Relaxed structures from a DFT study of these cases:
- dimethylbis(methylcyclopentadienyl)hafnium adsorbed on amorphous Al2O3 with 7.2 OH per nm²
- the reaction O-H* + Hf(MeCp)2Me2 → O-Hf(MeCp)2Me* + CH4 (Hf(MeCp)2Me2 = dimethylbis(methylcyclopentadienyl)hafnium) on amorphous Al2O3 with 7.2 OH per nm²
- the reaction O-H* + Hf(MeCp)2Me2 → O-Hf(MeCp)Me2* + MeCpH (Hf(MeCp)2Me2 = dimethylbis(methylcyclopentadienyl)hafnium) on amorphous Al2O3 with 7.2 OH per nm²
- the reaction Hf(MeCp)2Me2 → Hf(MeCp)2Me* + Me* (Hf(MeCp)2Me2 = dimethylbis(methylcyclopentadienyl)hafnium) on amorphous Al2O3 with 7.2 OH per nm²

They can include metastable forms and reference structures, such as a clean host or a free molecule. Learned potentials proposed many of the starting structures, and made any amorphous part.

A slab (Al72H28O122), relaxed in r2SCAN+rVV10 with the first 104 atoms held:
222
Lattice="14.9465 0 0 -0.4733 14.8365 0 0 0 35" pbc="T T F"
H 10.179 3.767 6
H 2.469 11.185 6
H 1.038 0.044 6.198
H 8.275 7.462 6.198
H 3.041 3.541 6.731
H 10.277 10.959 6.731
O 0.355 0.411 6.761
O 10.582 3.503 6.828
O 7.592 7.829 6.761
O 2.872 10.921 6.828
H 12.92 3.476 7.071
H 5.21 10.894 7.071
O 3.419 3.941 7.52
O 10.655 11.36 7.52
H 5.532 0.909 7.611
H 12.769 8.327 7.611
O 12.959 4.206 7.703
H 6.51 6.627 7.696
O 5.249 11.624 7.703
H 13.746 14.045 7.696
O 0.908 3.279 7.923
O 9.609 5.759 7.856
O 8.144 10.697 7.923
O 1.899 13.177 7.856
O 2.869 1.349 8.008
O 5.553 1.782 8.013
O 10.106 8.767 8.008
O 12.79 9.2 8.013
O 9.796 0.95 8.106
Al 0.861 1.464 8.097
Al 9.611 2.621 8.104
O 7.967 3.343 8.13
Al 11.228 4.802 8.081
O 2.086 8.368 8.106
Al 8.097 8.882 8.097
Al 1.901 10.039 8.104
O 0.257 10.761 8.13
Al 3.518 12.22 8.081
O 6.422 5.827 8.281
O 13.659 13.245 8.281
Al 8.092 5.105 8.485
Al 0.382 12.523 8.485
Al 4.02 2.601 8.626
O 11.853 6.381 8.639
Al 11.257 10.019 8.626
O 4.143 13.8 8.639
O 14.058 1.818 8.656
O 6.348 9.236 8.656
Al 2.06 4.405 8.78
Al 10.14 7.227 8.85
Al 9.296 11.824 8.78
Al 2.43 14.646 8.85
Al 14.329 3.702 8.858
Al 6.62 11.12 8.858
O 3.364 5.818 9.201
O 10.6 13.236 9.201
Al 6.812 2.434 9.336
O 10.482 3.667 9.326
Al 14.048 9.853 9.336
O 2.772 11.086 9.326
Al 10.332 0.011 9.432
O 1.192 0.202 9.424
Al 2.622 7.429 9.432
O 8.428 7.62 9.424
O 5.396 3.583 9.509
O 0.506 5.039 9.528
Al 5.085 5.312 9.5
O 12.633 11.001 9.509
O 7.743 12.458 9.528
Al 12.322 12.73 9.5
O 2.82 3.28 9.972
O 10.057 10.698 9.972
Al 12.64 7.015 10.114
Al 4.93 14.433 10.114
O 6.635 0.832 10.174
Al 13.199 1.684 10.16
O 8.344 5.219 10.245
O 13.872 8.251 10.174
Al 5.489 9.102 10.16
O 0.634 12.638 10.245
O 11.574 0.961 10.329
O 3.864 8.38 10.329
O 13.266 3.426 10.36
O 5.556 10.844 10.36
O 3.74 0.205 10.503
O 10.977 7.623 10.503
O 8.234 2.634 10.619
O 0.524 10.052 10.619
Al 7.493 6.852 10.739
O 1.411 7.275 10.674
Al -0.216 14.27 10.739
O 8.648 14.694 10.674
Al 9.451 3.925 10.782
Al 1.741 11.344 10.782
O 5.783 6.028 10.955
O 13.02 13.446 10.955
O 13.334 5.786 11.122
O 5.624 13.205 11.122
Al 0.322 5.853 11.183
Al 7.559 13.271 11.183
O 14.385 0.993 11.252
O 6.675 8.411 11.252
Al 7.978 1.094 11.604
Al 0.268 8.512 11.604
Al 2.656 3.531 11.645
Al 12.51 4.337 11.7
Al 9.867 10.914 11.68
Al 4.813 11.744 11.698
O 3.012 11.884 11.945
Al 11.03 0.945 12.04
O 10.7 4.415 11.98
Al 2.899 0.376 12.103
Al 10.096 7.828 12.06
Al 3.364 8.345 12.089
O 1.109 4.352 12.194
O 8.608 6.81 12.204
O 8.371 11.867 12.18
O 0.847 14.354 12.261
O 9.534 9.412 12.398
O 3.995 4.333 12.499
O 9.538 1.689 12.599
O 2.824 2.078 12.583
O 0.143 6.924 12.614
O 1.86 9.126 12.563
O 11.212 11.684 12.62
Al 12.425 13.135 12.636
O 7.387 14.354 12.625
O 6.606 1.681 12.75
O 12.354 2.002 12.707
Al 5.187 5.746 12.691
O 4.691 9.45 12.683
O 13.893 9.137 12.812
Al 13.975 1.24 12.88
Al 6.306 8.654 12.904
O 10.927 14.297 12.894
O 3.724 6.916 13.066
O 11.339 7.402 13.2
O 13.889 12.198 13.246
O 3.643 14.55 13.198
O 6.625 4.736 13.353
O 12.68 4.482 13.511
O 6.244 7.056 13.535
O 5.019 11.953 13.509
O 13.386 14.505 13.532
Al 7.818 6.242 13.71
Al 5.423 0.743 13.77
Al 6.63 3.071 13.841
Al 10.804 4.721 13.843
Al 12.628 8.324 13.844
Al 13.933 10.575 13.828
Al 7.989 11.235 13.821
Al 3.167 12.333 13.79
Al 0.669 3.842 13.878
Al 0.015 13.709 13.873
O 14.475 2.484 13.999
Al 3.682 3.432 14.04
O 6.833 9.916 13.98
Al 9.465 1.992 14.347
Al 0.313 6.909 14.32
Al 1.796 9.502 14.303
O 1.451 12.645 14.349
Al 7.608 14.246 14.318
O 9.087 5.08 14.356
Al 11.045 11.22 14.373
O 5.043 2.41 14.503
Al 12.578 2.727 14.514
Al 4.863 10.203 14.453
O 3.112 10.625 14.522
O 10.81 3.062 14.608
O 12.349 10.021 14.576
H 8.658 4.207 14.701
H 1.057 11.736 14.68
Al 10.801 14.39 14.672
O 8.043 2.825 14.829
O 2.063 3.16 14.791
O 0.081 5.219 14.782
O 0.412 10.405 14.801
O 9.407 10.605 14.757
O 7.383 12.58 14.793
O 1.421 0.138 14.89
O 9.585 0.246 14.896
O 3.991 5.082 14.905
Al 3.491 6.98 14.925
O 13.593 7.237 14.916
O 8.598 7.437 14.897
O 1.773 7.77 14.873
O 5.949 14.609 14.908
Al 13.149 5.442 15.048
Al 5.5 12.821 15.099
O 11.302 12.796 15.121
O 4.584 8.513 15.184
O 12.302 0.96 15.309
O 11.371 5.718 15.272
O 3.732 13.168 15.384
Al 8.852 9.074 15.541
H 13.144 0.585 15.612
Al 1.6 1.684 15.681
O 14.088 13.312 15.746
Al 9.903 6.543 15.833
H 13.225 12.872 15.819
Al 2.212 13.982 15.794
O 13.109 3.797 15.943
H 4.031 5.033 15.877
O 5.442 11.18 15.945
H 4.835 8.423 16.112
O 10.367 8.317 16.252
H 6.269 10.794 16.306
O 3.093 0.9 16.396
H 13.91 3.436 16.373
H -0.23 13.109 16.485
O 3.545 6.67 16.687
O 7.709 9.622 16.735
O 0.377 2.199 16.8
H 3.784 1.211 16.98
H 10.899 8.611 16.991
O 1.356 13.272 17.153
O 9.259 5.924 17.298
H 2.919 7.114 17.256
H 7.507 9.026 17.458
H 1.72 12.475 17.54
H 0.237 1.711 17.612
H 9.463 5.038 17.592

A slab (Al72H28O122), relaxed in r2SCAN+rVV10 with the first 104 atoms held:
222
Lattice="14.9465 0 0 -0.4733 14.8365 0 0 0 35" pbc="T T F"
H 10.179 3.767 6
H 2.469 11.185 6
H 1.038 0.044 6.198
H 8.275 7.462 6.198
H 3.041 3.541 6.731
H 10.277 10.959 6.731
O 0.355 0.411 6.761
O 10.582 3.503 6.828
O 7.592 7.829 6.761
O 2.872 10.921 6.828
H 12.92 3.476 7.071
H 5.21 10.894 7.071
O 3.419 3.941 7.52
O 10.655 11.36 7.52
H 5.532 0.909 7.611
H 12.769 8.327 7.611
O 12.959 4.206 7.703
H 6.51 6.627 7.696
O 5.249 11.624 7.703
H 13.746 14.045 7.696
O 0.908 3.279 7.923
O 9.609 5.759 7.856
O 8.144 10.697 7.923
O 1.899 13.177 7.856
O 2.869 1.349 8.008
O 5.553 1.782 8.013
O 10.106 8.767 8.008
O 12.79 9.2 8.013
O 9.796 0.95 8.106
Al 0.861 1.464 8.097
Al 9.611 2.621 8.104
O 7.967 3.343 8.13
Al 11.228 4.802 8.081
O 2.086 8.368 8.106
Al 8.097 8.882 8.097
Al 1.901 10.039 8.104
O 0.257 10.761 8.13
Al 3.518 12.22 8.081
O 6.422 5.827 8.281
O 13.659 13.245 8.281
Al 8.092 5.105 8.485
Al 0.382 12.523 8.485
Al 4.02 2.601 8.626
O 11.853 6.381 8.639
Al 11.257 10.019 8.626
O 4.143 13.8 8.639
O 14.058 1.818 8.656
O 6.348 9.236 8.656
Al 2.06 4.405 8.78
Al 10.14 7.227 8.85
Al 9.296 11.824 8.78
Al 2.43 14.646 8.85
Al 14.329 3.702 8.858
Al 6.62 11.12 8.858
O 3.364 5.818 9.201
O 10.6 13.236 9.201
Al 6.812 2.434 9.336
O 10.482 3.667 9.326
Al 14.048 9.853 9.336
O 2.772 11.086 9.326
Al 10.332 0.011 9.432
O 1.192 0.202 9.424
Al 2.622 7.429 9.432
O 8.428 7.62 9.424
O 5.396 3.583 9.509
O 0.506 5.039 9.528
Al 5.085 5.312 9.5
O 12.633 11.001 9.509
O 7.743 12.458 9.528
Al 12.322 12.73 9.5
O 2.82 3.28 9.972
O 10.057 10.698 9.972
Al 12.64 7.015 10.114
Al 4.93 14.433 10.114
O 6.635 0.832 10.174
Al 13.199 1.684 10.16
O 8.344 5.219 10.245
O 13.872 8.251 10.174
Al 5.489 9.102 10.16
O 0.634 12.638 10.245
O 11.574 0.961 10.329
O 3.864 8.38 10.329
O 13.266 3.426 10.36
O 5.556 10.844 10.36
O 3.74 0.205 10.503
O 10.977 7.623 10.503
O 8.234 2.634 10.619
O 0.524 10.052 10.619
Al 7.493 6.852 10.739
O 1.411 7.275 10.674
Al -0.216 14.27 10.739
O 8.648 14.694 10.674
Al 9.451 3.925 10.782
Al 1.741 11.344 10.782
O 5.783 6.028 10.955
O 13.02 13.446 10.955
O 13.334 5.786 11.122
O 5.624 13.205 11.122
Al 0.322 5.853 11.183
Al 7.559 13.271 11.183
O 14.385 0.993 11.252
O 6.675 8.411 11.252
Al 7.978 1.094 11.604
Al 0.268 8.512 11.604
Al 2.665 3.557 11.642
Al 9.901 10.976 11.641
Al 12.505 4.333 11.705
Al 4.803 11.744 11.703
O 10.703 4.45 11.956
O 2.996 11.88 11.956
Al 2.942 0.415 12.089
Al 11.054 0.913 12.079
Al 10.183 7.834 12.092
Al 3.343 8.337 12.084
O 1.129 4.374 12.193
O 8.621 6.954 12.201
O 8.365 11.798 12.193
O 0.913 14.352 12.21
O 4.014 4.334 12.504
O 11.244 11.761 12.498
O 9.55 1.698 12.566
O 2.824 2.104 12.58
O 0.149 6.917 12.621
O 1.843 9.118 12.569
O 10.067 9.527 12.582
O 7.381 14.338 12.619
O 12.36 2.031 12.671
Al 5.192 5.757 12.685
O 4.656 9.456 12.665
Al 12.425 13.164 12.69
O 6.674 1.688 12.808
O 13.885 9.112 12.777
Al 13.956 1.236 12.898
Al 6.254 8.65 12.902
O 3.724 6.916 13.063
O 10.951 14.335 13.068
O 11.391 7.204 13.179
O 3.679 14.623 13.176
O 6.656 4.767 13.301
O 13.893 12.187 13.315
O 12.696 4.521 13.514
O 6.239 7.054 13.524
O 4.99 11.951 13.512
O 13.468 14.482 13.532
Al 7.854 6.302 13.719
Al 0.114 13.706 13.708
Al 5.426 0.781 13.8
Al 6.609 3.131 13.797
Al 10.81 4.87 13.831
Al 12.666 8.207 13.795
Al 13.892 10.531 13.831
Al 3.128 12.269 13.814
Al 0.68 3.839 13.872
Al 7.925 11.251 13.873
O 14.489 2.503 13.962
Al 3.661 3.432 14.048
O 6.769 9.935 13.956
Al 10.912 10.841 14.038
Al 9.519 2.041 14.296
Al 0.341 6.873 14.325
Al 1.778 9.47 14.312
Al 7.574 14.282 14.322
O 9.148 5.244 14.363
O 1.404 12.583 14.351
O 5.066 2.458 14.497
Al 12.561 2.795 14.46
O 12.311 9.88 14.5
Al 4.858 10.204 14.459
O 3.096 10.586 14.539
O 10.797 3.168 14.551
H 0.978 11.663 14.663
O 8.092 2.986 14.797
O 2.052 3.118 14.791
H 8.497 3.941 14.821
O 0.109 5.198 14.805
O 0.38 10.36 14.799
O 9.299 10.552 14.789
O 7.344 12.615 14.803
O 1.334 0.047 14.915
O 9.478 0.345 14.884
O 3.962 5.075 14.911
Al 3.506 6.977 14.933
O 13.635 7.217 14.924
O 8.502 7.515 14.938
O 1.79 7.749 14.879
O 11.219 12.503 14.903
Al 10.742 14.389 14.935
O 5.922 14.633 14.93
Al 13.16 5.434 15.099
Al 5.454 12.846 15.098
O 12.301 1.091 15.178
O 4.607 8.508 15.174
O 3.681 13.172 15.337
O 11.408 5.743 15.36
Al 1.531 1.635 15.656
Al 8.796 9.071 15.682
Al 9.815 6.472 15.784
O 13.123 3.779 15.943
H 3.994 5.029 15.884
O 5.409 11.206 15.945
H 11.266 12.436 15.873
Al 2.152 13.929 15.856
H 12.596 0.993 16.092
H 4.94 8.385 16.072
H 13.927 3.392 16.347
O 10.308 8.277 16.295
H 6.22 10.828 16.348
O 3.041 0.877 16.36
O 3.588 6.665 16.69
O 10.794 14.086 16.691
O 0.345 2.178 16.799
O 7.628 9.669 16.824
H 10.911 8.514 16.999
H 3.564 1.138 17.118
O 9.124 5.879 17.25
H 3.02 7.15 17.286
O 1.462 13.297 17.293
H 10.207 14.557 17.281
H 1.575 12.381 17.54
H 0.17 1.642 17.574
H 7.425 9.127 17.588
H 9.47 5.088 17.658

A slab (Al72H28O122), relaxed in r2SCAN+rVV10 with the first 104 atoms held:
222
Lattice="14.9465 0 0 -0.4733 14.8365 0 0 0 35" pbc="T T F"
H 10.179 3.767 6
H 2.469 11.185 6
H 1.038 0.044 6.198
H 8.275 7.462 6.198
H 3.041 3.541 6.731
H 10.277 10.959 6.731
O 0.355 0.411 6.761
O 10.582 3.503 6.828
O 7.592 7.829 6.761
O 2.872 10.921 6.828
H 12.92 3.476 7.071
H 5.21 10.894 7.071
O 3.419 3.941 7.52
O 10.655 11.36 7.52
H 5.532 0.909 7.611
H 12.769 8.327 7.611
O 12.959 4.206 7.703
H 6.51 6.627 7.696
O 5.249 11.624 7.703
H 13.746 14.045 7.696
O 0.908 3.279 7.923
O 9.609 5.759 7.856
O 8.144 10.697 7.923
O 1.899 13.177 7.856
O 2.869 1.349 8.008
O 5.553 1.782 8.013
O 10.106 8.767 8.008
O 12.79 9.2 8.013
O 9.796 0.95 8.106
Al 0.861 1.464 8.097
Al 9.611 2.621 8.104
O 7.967 3.343 8.13
Al 11.228 4.802 8.081
O 2.086 8.368 8.106
Al 8.097 8.882 8.097
Al 1.901 10.039 8.104
O 0.257 10.761 8.13
Al 3.518 12.22 8.081
O 6.422 5.827 8.281
O 13.659 13.245 8.281
Al 8.092 5.105 8.485
Al 0.382 12.523 8.485
Al 4.02 2.601 8.626
O 11.853 6.381 8.639
Al 11.257 10.019 8.626
O 4.143 13.8 8.639
O 14.058 1.818 8.656
O 6.348 9.236 8.656
Al 2.06 4.405 8.78
Al 10.14 7.227 8.85
Al 9.296 11.824 8.78
Al 2.43 14.646 8.85
Al 14.329 3.702 8.858
Al 6.62 11.12 8.858
O 3.364 5.818 9.201
O 10.6 13.236 9.201
Al 6.812 2.434 9.336
O 10.482 3.667 9.326
Al 14.048 9.853 9.336
O 2.772 11.086 9.326
Al 10.332 0.011 9.432
O 1.192 0.202 9.424
Al 2.622 7.429 9.432
O 8.428 7.62 9.424
O 5.396 3.583 9.509
O 0.506 5.039 9.528
Al 5.085 5.312 9.5
O 12.633 11.001 9.509
O 7.743 12.458 9.528
Al 12.322 12.73 9.5
O 2.82 3.28 9.972
O 10.057 10.698 9.972
Al 12.64 7.015 10.114
Al 4.93 14.433 10.114
O 6.635 0.832 10.174
Al 13.199 1.684 10.16
O 8.344 5.219 10.245
O 13.872 8.251 10.174
Al 5.489 9.102 10.16
O 0.634 12.638 10.245
O 11.574 0.961 10.329
O 3.864 8.38 10.329
O 13.266 3.426 10.36
O 5.556 10.844 10.36
O 3.74 0.205 10.503
O 10.977 7.623 10.503
O 8.234 2.634 10.619
O 0.524 10.052 10.619
Al 7.493 6.852 10.739
O 1.411 7.275 10.674
Al -0.216 14.27 10.739
O 8.648 14.694 10.674
Al 9.451 3.925 10.782
Al 1.741 11.344 10.782
O 5.783 6.028 10.955
O 13.02 13.446 10.955
O 13.334 5.786 11.122
O 5.624 13.205 11.122
Al 0.322 5.853 11.183
Al 7.559 13.271 11.183
O 14.385 0.993 11.252
O 6.675 8.411 11.252
Al 7.978 1.094 11.604
Al 0.268 8.512 11.604
Al 2.662 3.554 11.642
Al 9.899 10.971 11.643
Al 12.512 4.328 11.701
Al 4.802 11.746 11.701
O 10.707 4.465 11.953
O 2.996 11.883 11.953
Al 2.941 0.412 12.088
Al 11.051 0.921 12.083
Al 10.177 7.829 12.088
Al 3.341 8.34 12.083
O 1.126 4.377 12.192
O 8.62 6.932 12.21
O 8.363 11.795 12.191
O 0.91 14.351 12.21
O 4.003 4.339 12.502
O 11.24 11.757 12.503
O 9.552 1.701 12.569
O 2.819 2.1 12.576
O 0.146 6.92 12.621
O 1.842 9.12 12.569
O 10.054 9.516 12.575
O 7.383 14.339 12.621
O 12.364 2.046 12.663
Al 5.187 5.751 12.689
O 4.654 9.465 12.663
Al 12.424 13.17 12.688
O 6.64 1.696 12.771
O 13.876 9.113 12.771
Al 13.957 1.242 12.898
Al 6.246 8.66 12.898
O 3.726 6.922 13.064
O 10.962 14.34 13.064
O 11.38 7.19 13.179
O 3.671 14.61 13.179
O 6.647 4.771 13.323
O 13.884 12.189 13.322
O 12.703 4.535 13.511
O 6.233 7.07 13.533
O 4.993 11.953 13.511
O 13.47 14.488 13.533
Al 7.822 6.293 13.711
Al 0.112 13.712 13.712
Al 5.424 0.788 13.783
Al 6.65 3.113 13.832
Al 10.841 4.873 13.808
Al 12.66 8.206 13.783
Al 13.886 10.531 13.831
Al 3.13 12.289 13.809
Al 0.685 3.844 13.872
Al 7.921 11.262 13.871
O 14.488 2.512 13.962
Al 3.673 3.434 14.047
O 6.779 9.93 13.962
Al 10.911 10.855 14.05
Al 9.487 2.059 14.312
O 9.112 5.169 14.345
Al 0.341 6.879 14.325
Al 1.777 9.477 14.311
O 1.402 12.587 14.345
Al 7.577 14.298 14.325
O 5.064 2.455 14.498
Al 12.558 2.796 14.46
O 10.8 3.182 14.533
O 12.301 9.873 14.498
Al 4.849 10.215 14.46
O 3.09 10.598 14.533
H 8.692 4.257 14.66
H 0.981 11.674 14.659
O 8.082 2.935 14.797
O 2.057 3.125 14.788
O 0.11 5.204 14.806
O 0.372 10.354 14.797
O 9.294 10.545 14.787
O 7.347 12.623 14.806
O 1.334 0.051 14.921
O 9.498 0.336 14.88
O 3.967 5.085 14.908
Al 3.506 6.982 14.934
O 13.627 7.218 14.919
O 8.57 7.469 14.921
O 1.789 7.754 14.88
O 11.204 12.504 14.91
Al 10.741 14.401 14.933
O 5.917 14.637 14.919
Al 13.166 5.439 15.095
Al 5.455 12.857 15.095
O 12.307 1.101 15.174
O 4.6 8.52 15.174
O 11.391 5.757 15.343
O 3.68 13.175 15.342
Al 1.534 1.643 15.654
Al 8.771 9.062 15.653
O 13.115 3.794 15.942
H 4.013 5.032 15.88
Al 9.866 6.52 15.863
O 5.404 11.213 15.942
H 11.247 12.456 15.883
Al 2.156 13.938 15.863
H 12.613 0.992 16.084
H 4.933 8.401 16.072
H 13.919 3.407 16.347
H 6.208 10.826 16.348
O 3.037 0.883 16.364
O 10.274 8.303 16.362
O 3.595 6.673 16.692
O 10.83 14.097 16.693
O 0.34 2.192 16.789
O 7.576 9.609 16.788
H 3.607 1.167 17.078
H 10.847 8.587 17.074
O 9.171 5.874 17.291
H 3.033 7.161 17.291
O 1.461 13.292 17.292
H 10.236 14.555 17.286
H 9.305 4.962 17.54
H 1.586 12.377 17.535
H 0.168 1.662 17.569
H 7.416 9.087 17.576

A slab (Al72C13H44HfO122), relaxed in r2SCAN+rVV10 with the first 104 atoms held:
252
Lattice="14.9465 0 0 -0.4733 14.8365 0 0 0 35" pbc="T T F"
H 10.179 3.767 6
H 2.469 11.185 6
H 1.038 0.044 6.198
H 8.275 7.462 6.198
H 3.041 3.541 6.731
H 10.277 10.959 6.731
O 0.355 0.411 6.761
O 10.582 3.503 6.828
O 7.592 7.829 6.761
O 2.872 10.921 6.828
H 12.92 3.476 7.071
H 5.21 10.894 7.071
O 3.419 3.941 7.52
O 10.655 11.36 7.52
H 5.532 0.909 7.611
H 12.769 8.327 7.611
O 12.959 4.206 7.703
H 6.51 6.627 7.696
O 5.249 11.624 7.703
H 13.746 14.045 7.696
O 0.908 3.279 7.923
O 9.609 5.759 7.856
O 8.144 10.697 7.923
O 1.899 13.177 7.856
O 2.869 1.349 8.008
O 5.553 1.782 8.013
O 10.106 8.767 8.008
O 12.79 9.2 8.013
O 9.796 0.95 8.106
Al 0.861 1.464 8.097
Al 9.611 2.621 8.104
O 7.967 3.343 8.13
Al 11.228 4.802 8.081
O 2.086 8.368 8.106
Al 8.097 8.882 8.097
Al 1.901 10.039 8.104
O 0.257 10.761 8.13
Al 3.518 12.22 8.081
O 6.422 5.827 8.281
O 13.659 13.245 8.281
Al 8.092 5.105 8.485
Al 0.382 12.523 8.485
Al 4.02 2.601 8.626
O 11.853 6.381 8.639
Al 11.257 10.019 8.626
O 4.143 13.8 8.639
O 14.058 1.818 8.656
O 6.348 9.236 8.656
Al 2.06 4.405 8.78
Al 10.14 7.227 8.85
Al 9.296 11.824 8.78
Al 2.43 14.646 8.85
Al 14.329 3.702 8.858
Al 6.62 11.12 8.858
O 3.364 5.818 9.201
O 10.6 13.236 9.201
Al 6.812 2.434 9.336
O 10.482 3.667 9.326
Al 14.048 9.853 9.336
O 2.772 11.086 9.326
Al 10.332 0.011 9.432
O 1.192 0.202 9.424
Al 2.622 7.429 9.432
O 8.428 7.62 9.424
O 5.396 3.583 9.509
O 0.506 5.039 9.528
Al 5.085 5.312 9.5
O 12.633 11.001 9.509
O 7.743 12.458 9.528
Al 12.322 12.73 9.5
O 2.82 3.28 9.972
O 10.057 10.698 9.972
Al 12.64 7.015 10.114
Al 4.93 14.433 10.114
O 6.635 0.832 10.174
Al 13.199 1.684 10.16
O 8.344 5.219 10.245
O 13.872 8.251 10.174
Al 5.489 9.102 10.16
O 0.634 12.638 10.245
O 11.574 0.961 10.329
O 3.864 8.38 10.329
O 13.266 3.426 10.36
O 5.556 10.844 10.36
O 3.74 0.205 10.503
O 10.977 7.623 10.503
O 8.234 2.634 10.619
O 0.524 10.052 10.619
Al 7.493 6.852 10.739
O 1.411 7.275 10.674
Al -0.216 14.27 10.739
O 8.648 14.694 10.674
Al 9.451 3.925 10.782
Al 1.741 11.344 10.782
O 5.783 6.028 10.955
O 13.02 13.446 10.955
O 13.334 5.786 11.122
O 5.624 13.205 11.122
Al 0.322 5.853 11.183
Al 7.559 13.271 11.183
O 14.385 0.993 11.252
O 6.675 8.411 11.252
Al 7.978 1.094 11.604
Al 0.268 8.512 11.604
Al 2.664 3.553 11.643
Al 9.902 10.973 11.644
Al 12.512 4.329 11.701
Al 4.802 11.747 11.701
O 10.707 4.466 11.952
O 2.997 11.886 11.952
Al 2.942 0.41 12.088
Al 11.054 0.917 12.086
Al 10.177 7.83 12.089
Al 3.339 8.341 12.082
O 1.13 4.379 12.192
O 8.62 6.933 12.213
O 8.364 11.794 12.194
O 0.91 14.354 12.215
O 4.007 4.342 12.5
O 11.238 11.764 12.513
O 9.554 1.706 12.556
O 2.827 2.097 12.569
O 0.143 6.923 12.62
O 1.841 9.122 12.569
O 10.056 9.518 12.575
O 7.377 14.337 12.616
O 12.365 2.044 12.665
Al 5.187 5.754 12.689
O 4.652 9.466 12.663
Al 12.421 13.181 12.696
O 6.641 1.693 12.772
O 13.872 9.119 12.773
Al 13.962 1.248 12.895
Al 6.245 8.66 12.897
O 3.724 6.924 13.062
O 10.965 14.346 13.08
O 11.379 7.194 13.182
O 3.67 14.605 13.184
O 6.65 4.772 13.32
O 13.877 12.198 13.337
O 12.703 4.536 13.509
O 6.232 7.07 13.533
O 4.994 11.957 13.512
O 13.473 14.498 13.536
Al 7.821 6.292 13.714
Al 0.113 13.725 13.722
Al 5.424 0.788 13.787
Al 6.652 3.113 13.827
Al 10.843 4.871 13.807
Al 12.658 8.211 13.787
Al 13.887 10.536 13.833
Al 3.132 12.3 13.808
Al 0.692 3.845 13.874
Al 7.922 11.256 13.872
O 14.487 2.521 13.951
Al 3.685 3.443 14.047
O 6.773 9.931 13.96
Al 10.91 10.863 14.057
Al 9.486 2.058 14.296
O 9.116 5.168 14.349
Al 0.339 6.883 14.324
Al 1.777 9.482 14.312
O 1.404 12.598 14.345
Al 7.578 14.291 14.316
O 5.07 2.456 14.498
Al 12.564 2.791 14.457
O 10.803 3.177 14.529
O 12.3 9.881 14.508
Al 4.847 10.216 14.457
O 3.089 10.606 14.532
H 8.691 4.248 14.656
H 0.985 11.688 14.663
O 8.088 2.941 14.788
O 2.074 3.131 14.774
O 0.112 5.208 14.803
O 0.372 10.359 14.798
O 9.294 10.535 14.79
O 7.351 12.619 14.808
O 1.331 0.062 14.945
O 9.491 0.338 14.854
O 3.984 5.094 14.906
Al 3.504 6.986 14.93
O 13.625 7.22 14.92
O 8.56 7.458 14.936
O 1.787 7.757 14.879
O 11.178 12.523 14.927
O 5.921 14.635 14.921
Al 10.728 14.416 14.972
Al 13.168 5.436 15.092
Al 5.456 12.856 15.097
O 12.312 1.099 15.194
O 4.594 8.523 15.173
O 11.394 5.746 15.344
O 3.683 13.175 15.35
Al 1.559 1.661 15.671
Al 8.784 9.048 15.66
O 13.13 3.788 15.94
H 4.033 5.045 15.879
Al 9.86 6.492 15.87
O 5.406 11.211 15.944
H 11.251 12.46 15.894
Al 2.158 13.943 15.871
H 12.577 1.05 16.124
H 4.866 8.419 16.093
H 13.965 3.417 16.309
H 6.214 10.824 16.342
O 3.06 0.883 16.367
O 10.28 8.272 16.362
O 3.594 6.692 16.692
O 10.711 14.179 16.743
O 0.415 2.314 16.785
H 10.289 2.51 16.839
O 7.603 9.621 16.801
H 10.896 8.576 17.029
H 3.614 1.161 17.097
H 8.357 0.643 17.198
O 9.19 5.835 17.305
H 2.962 7.109 17.276
H 9.9 11.465 17.254
O 1.456 13.264 17.283
H 11.632 11.063 17.421
H 0.023 1.779 17.483
H 9.19 4.895 17.485
H 7.392 9.061 17.551
H 1.684 12.376 17.553
C 9.959 2.08 17.775
H 13.043 1.827 17.858
C 8.948 1.11 17.971
C 10.692 11.208 17.962
H 13.822 0.235 18.142
H 12.072 3.748 18.411
H 10.416 10.248 18.411
C 13.081 0.953 18.518
Hf 10.595 14.756 18.576
C 10.496 2.436 19.038
C 10.843 12.234 19.033
H 13.015 12.686 19.028
C 11.462 3.543 19.292
C 8.878 0.836 19.355
H 13.44 1.32 19.483
H 10.914 4.461 19.526
C 12.039 12.833 19.468
H 8.207 0.136 19.83
H 8.751 12.464 19.76
C 9.792 12.745 19.838
C 9.837 1.65 20.009
H 12.123 3.326 20.132
C 11.743 13.671 20.579
C 10.363 13.592 20.824
H 10.024 1.687 21.072
H 12.457 14.262 21.13
H 9.821 14.115 21.596
